Relaxed surfaces of PtCu8 (I4/mmm)

Miller indices refer to the conventional cell with roughly a = 7.7 Å, c = 3.6 Å. A slab's termination, or an adsorbate's site, needn't be the most stable one. Unless it was free, the lattice is the bulk crystal's, which may come from another functional.

A (301) slab with S added as an adsorbate (Cu32Pt4S), relaxed in RPBE with the first 18 atoms held:
37
Lattice="7.8641 0 0 3.932 6.8372 0 0 0 20.6947" pbc="T T F"
Cu 1.295 0.743 5.886
Pt 3.932 0.717 5.92
Cu 6.569 0.743 5.886
Cu 2.591 3.008 5.899
Cu 5.273 3.008 5.899
Cu 7.864 3.014 5.909
Cu 3.932 5.327 5.918
Cu 6.557 5.279 5.91
Cu 9.171 5.279 5.91
Cu 7.864 1.512 7.99
Pt 3.932 3.784 8.037
Cu 6.579 3.79 8.021
Cu 9.149 3.79 8.021
Cu 5.266 6.085 8.012
Cu 10.462 6.085 8.012
Cu 2.599 1.489 8.065
Cu 5.265 1.489 8.065
Cu 7.864 6.053 8.067
Cu 7.864 4.552 10.137
Pt 7.864 0.002 10.165
Cu 1.32 2.283 10.159
Cu 3.932 2.257 10.206
Cu 6.544 2.283 10.159
Cu 5.267 4.528 10.189
Cu 10.461 4.528 10.189
Cu 6.569 6.826 10.178
Cu 9.16 6.826 10.178
Cu 3.932 0.739 12.251
Cu 2.66 3.025 12.285
Cu 5.204 3.025 12.285
Pt 7.864 3.074 12.346
Cu 3.932 5.246 12.274
Cu 6.568 5.304 12.256
Cu 9.16 5.304 12.256
Cu 1.398 0.667 12.368
Cu 6.466 0.667 12.368
S 7.864 1.407 13.968

A (301) slab with S added as an adsorbate (Cu32Pt4S), relaxed in RPBE with the first 18 atoms held:
37
Lattice="7.8641 0 0 3.932 6.8372 0 0 0 20.6947" pbc="T T F"
Cu 1.295 0.743 5.886
Pt 3.932 0.717 5.92
Cu 6.569 0.743 5.886
Cu 2.591 3.008 5.899
Cu 5.273 3.008 5.899
Cu 7.864 3.014 5.909
Cu 3.932 5.327 5.918
Cu 6.557 5.279 5.91
Cu 9.171 5.279 5.91
Cu 7.864 1.512 7.99
Pt 3.932 3.784 8.037
Cu 6.579 3.79 8.021
Cu 9.149 3.79 8.021
Cu 5.266 6.085 8.012
Cu 10.462 6.085 8.012
Cu 2.599 1.489 8.065
Cu 5.265 1.489 8.065
Cu 7.864 6.053 8.067
Cu 1.348 2.272 10.142
Cu 6.524 2.287 10.118
Cu 7.85 4.58 10.146
Pt 0.014 0.008 10.175
Cu 5.214 -0.001 10.19
Cu 3.935 2.254 10.208
Cu 5.279 4.546 10.199
Cu 10.457 4.534 10.186
Cu 6.581 6.825 10.207
Pt 7.846 3.03 12.229
Cu 3.967 0.804 12.344
Cu 6.514 0.759 12.284
Cu 2.618 3.038 12.294
Cu 5.223 3.03 12.27
Cu 3.882 5.256 12.275
Cu 9.17 5.308 12.281
Cu 1.259 0.722 12.435
Cu 6.528 5.264 12.429
S 2.701 0.022 14.004

A (301) slab with S added as an adsorbate (Cu32Pt4S), relaxed in RPBE with the first 18 atoms held:
37
Lattice="7.8641 0 0 3.932 6.8372 0 0 0 20.6947" pbc="T T F"
Cu 1.295 0.743 5.886
Pt 3.932 0.717 5.92
Cu 6.569 0.743 5.886
Cu 2.591 3.008 5.899
Cu 5.273 3.008 5.899
Cu 7.864 3.014 5.909
Cu 3.932 5.327 5.918
Cu 6.557 5.279 5.91
Cu 9.171 5.279 5.91
Cu 7.864 1.512 7.99
Pt 3.932 3.784 8.037
Cu 6.579 3.79 8.021
Cu 9.149 3.79 8.021
Cu 5.266 6.085 8.012
Cu 10.462 6.085 8.012
Cu 2.599 1.489 8.065
Cu 5.265 1.489 8.065
Cu 7.864 6.053 8.067
Cu 9.179 2.305 10.144
Cu 7.874 4.553 10.144
Cu 5.22 0.005 10.18
Pt 7.847 0.001 10.169
Cu 3.941 2.274 10.214
Cu 6.538 2.298 10.174
Cu 5.259 4.52 10.202
Cu 10.457 4.534 10.185
Cu 6.581 6.832 10.169
Cu 1.384 0.743 12.283
Cu 3.934 0.748 12.28
Cu 2.63 3.038 12.267
Cu 3.935 5.272 12.268
Cu 9.18 5.317 12.253
Cu 6.567 5.356 12.266
Cu 6.567 0.661 12.374
Cu 5.156 3.055 12.394
Pt 7.906 3.072 12.372
S 6.475 2.19 14.001
